Relaxed crystal structures

LaGa3O6 (P63/mmc), relaxed in r2SCAN:
{"group": "P6_3/mmc", "cell": {"a": 9.532, "c": 3.854}, "sites": [["La", "2c", "1/3", "2/3", 0.25], ["Ga", "6h", 0.8707, 0.7414, 0.25], ["O", "6h", 0.1078, 0.2156, 0.25], ["O", "6h", 0.7638, 0.5276, 0.25]]}

LaGa3O6 (C2/c), relaxed in r2SCAN:
{"group": "C2/c", "cell": {"a": 10.267, "b": 8.997, "c": 5.52, "beta": 105.18}, "sites": [["La", "4e", 0, 0.3198, 0.25], ["Ga", "4e", 0, 0.9116, 0.25], ["Ga", "8f", 0.2821, 0.1021, 0.2032], ["O", "8f", 0.0977, 0.086, 0.1167], ["O", "8f", 0.37, 0.2732, 0.3312], ["O", "8f", 0.3603, 0.0268, 0.9666]]}

LaGa3O6 (Pnma), relaxed in r2SCAN:
{"group": "Pnma", "cell": {"a": 11.822, "b": 5.452, "c": 7.842}, "sites": [["La", "4c", 0.1137, 0.25, 0.0294], ["Ga", "4c", 0.0992, 0.75, 0.6736], ["Ga", "4c", 0.0758, 0.75, 0.296], ["Ga", "4c", 0.2033, 0.25, 0.4705], ["O", "8d", 0.9794, 0.0035, 0.1945], ["O", "8d", 0.1198, 0.5297, 0.4796], ["O", "4c", 0.3297, 0.25, 0.6032], ["O", "4c", 0.2526, 0.25, 0.2488]]}

LaGa3O6 (R3), relaxed in r2SCAN:
{"group": "R3", "cell": {"a": 8.627, "c": 6.332}, "sites": [["La", "3a", 0, 0, 0.98], ["Ga", "9b", 0.1097, 0.5043, 0.1022], ["O", "9b", 0.4684, 0.1274, 0.0506], ["O", "9b", 0.5426, 0.8203, -0.0242]]}

LaGa3O6 (I41/acd), relaxed in r2SCAN:
{"group": "I4_1/acd", "origin": 2, "cell": {"a": 12.723, "c": 12.052}, "sites": [["La", "16e", 0.119, 0, 0.25], ["Ga", "8b", 0, 0.25, 0.125], ["Ga", "16c", 0, 0, 0], ["Ga", "8a", 0, 0.25, 0.375], ["Ga", "16e", 0.3684, 0, 0.25], ["O", "32g", 0.9631, 0.0416, 0.1454], ["O", "32g", 0.0447, 0.1609, 0.9916], ["O", "32g", 0.1466, 0.971, 0.0515]]}

LaGa3O6 (Pnma), relaxed in r2SCAN:
{"group": "Pnma", "cell": {"a": 9.295, "b": 8.714, "c": 11.205}, "sites": [["La", "8d", 0.7586, 0.5478, 0.6609], ["Ga", "4c", 0.4138, 0.25, 0.1005], ["Ga", "8d", 0.4164, 0.5874, 0.0985], ["Ga", "4c", 0.4443, 0.25, 0.6372], ["Ga", "8d", 0.4335, 0.5886, 0.5997], ["O", "4c", 0.2017, 0.25, 0.1567], ["O", "8d", 0.1978, 0.58, 0.1446], ["O", "4c", 0.1196, 0.25, 0.4732], ["O", "8d", 0.1154, 0.5838, 0.4867], ["O", "4c", 0.5303, 0.25, 0.7946], ["O", "8d", 0.5294, 0.5779, 0.7898], ["O", "4c", 0.4199, 0.25, 0.4122], ["O", "8d", 0.4305, 0.5884, 0.427]]}

LaGa3O6 (P21/c), relaxed in r2SCAN:
{"group": "P2_1/a", "cell": {"a": 11.108, "b": 10.92, "c": 8.816, "beta": 122.11}, "sites": [["La", "4e", 0.7606, 0.6602, 0.624], ["La", "4e", 0.7542, 0.6516, 0.2221], ["Ga", "4e", 0.4123, 0.0998, 0.0248], ["Ga", "4e", 0.4236, 0.1039, 0.3626], ["Ga", "4e", 0.4164, 0.1054, 0.6977], ["Ga", "4e", 0.4274, 0.6181, 0.0354], ["Ga", "4e", 0.4319, 0.6057, 0.3705], ["Ga", "4e", 0.4497, 0.6082, 0.7176], ["O", "4e", 0.2017, 0.1421, 0.2219], ["O", "4e", 0.2006, 0.1564, 0.5516], ["O", "4e", 0.1997, 0.1506, 0.8797], ["O", "4e", 0.115, 0.4882, 0.1603], ["O", "4e", 0.1177, 0.4761, 0.4955], ["O", "4e", 0.1099, 0.4861, 0.8235], ["O", "4e", 0.5336, 0.7816, 0.1021], ["O", "4e", 0.5293, 0.789, 0.436], ["O", "4e", 0.5205, 0.7864, 0.7672], ["O", "4e", 0.4262, 0.4345, 0.0364], ["O", "4e", 0.428, 0.4275, 0.3697], ["O", "4e", 0.4199, 0.4225, 0.6913]]}

LaGa3O6 (Pna21), relaxed in r2SCAN:
{"group": "Pna2_1", "cell": {"a": 5.347, "b": 8.964, "c": 9.986}, "sites": [["La", "4a", 0.6701, 0.0781, 0.795], ["Ga", "4a", 0.2268, 0.1409, 0.5689], ["Ga", "4a", 0.101, 0.151, 0.0306], ["Ga", "4a", 0.8069, 0.1665, 0.3108], ["O", "4a", 0.9639, 0.3338, 0.4133], ["O", "4a", 0.4897, 0.4724, 0.4496], ["O", "4a", 0.6841, 1.0215, 0.1829], ["O", "4a", 0.1291, 0.1657, 0.2116], ["O", "4a", 0.9537, 0.2244, 0.6623], ["O", "4a", 0.3858, 0.2159, 0.9476]]}

LaGa3O6 (Pbca), relaxed in r2SCAN:
{"group": "Pbca", "cell": {"a": 19.847, "b": 9.005, "c": 5.475}, "sites": [["La", "8c", 0.3758, 0.4282, 0.3809], ["Ga", "8c", 0.3737, 0.6621, 0.8728], ["Ga", "8c", 0.2648, 0.3523, -0.0466], ["Ga", "8c", 0.4847, 0.3526, 0.8195], ["O", "8c", 0.1748, 0.3357, 0.0364], ["O", "8c", 0.309, 0.5255, 0.0253], ["O", "8c", 0.3059, 0.2751, 0.682], ["O", "8c", 0.5764, 0.3351, 0.8093], ["O", "8c", 0.4394, 0.5227, 0.7331], ["O", "8c", 0.4453, 0.2227, 0.5948]]}

LaGa3O6 (Pna21), relaxed in r2SCAN:
{"group": "Pna2_1", "cell": {"a": 5.191, "b": 10.663, "c": 9.853}, "sites": [["La", "4a", 0.1699, 0.1304, 0.565], ["Ga", "4a", 0.6145, 0.074, 0.7921], ["Ga", "4a", 0.0731, 0.1727, -0.0298], ["Ga", "4a", 0.7149, 0.1924, 0.2648], ["O", "4a", 0.9317, 0.2714, 0.3919], ["O", "4a", 0.6164, 0.5392, 0.4071], ["O", "4a", 0.636, 1.0271, 0.2249], ["O", "4a", 0.0435, 0.1865, 0.1529], ["O", "4a", 0.7259, 0.1581, 0.6421], ["O", "4a", 0.403, 0.1852, 0.8994]]}

LaGa3O6 (Pbcn), relaxed in r2SCAN:
{"group": "Pbcn", "cell": {"a": 9.942, "b": 9.006, "c": 5.416}, "sites": [["La", "4c", 0, 0.3245, 0.25], ["Ga", "4c", 0, 0.9125, 0.25], ["Ga", "8d", 0.2775, 0.103, 0.325], ["O", "8d", 0.0994, 0.085, 0.4153], ["O", "8d", 0.3692, 0.2749, 0.3999], ["O", "8d", 0.3604, 0.0274, 0.0508]]}

LaGa3O6 (P21/c), relaxed in r2SCAN:
{"group": "P2_1/c", "cell": {"a": 10.097, "b": 8.808, "c": 5.52, "beta": 91.77}, "sites": [["La", "4e", 0.2383, 0.068, 0.1157], ["Ga", "4e", 0.0007, 0.1656, 0.5561], ["Ga", "4e", 0.2646, 0.6703, 0.1384], ["Ga", "4e", 0.4598, 0.1473, 0.6935], ["O", "4e", 0.0946, 0.2231, 0.8311], ["O", "4e", 0.1287, 0.5182, 0.989], ["O", "4e", 0.1542, 0.6846, 0.4439], ["O", "4e", 0.3597, 0.6558, 0.8127], ["O", "4e", 0.3778, 0.5254, 0.2924], ["O", "4e", 0.3812, 0.2175, 0.4086]]}

LaGa3O6 (C2/c), relaxed in r2SCAN:
{"group": "C2/c", "cell": {"a": 10.554, "b": 8.644, "c": 5.541, "beta": 106.6}, "sites": [["La", "4e", 0, 0.3168, 0.25], ["Ga", "4e", 0, 0.9237, 0.25], ["Ga", "8f", 0.2393, 0.4173, 0.9315], ["O", "8f", 0.1431, 0.4714, 0.6109], ["O", "8f", 0.1248, 0.7717, 0.4596], ["O", "8f", 0.1096, 0.9262, 0.9919]]}
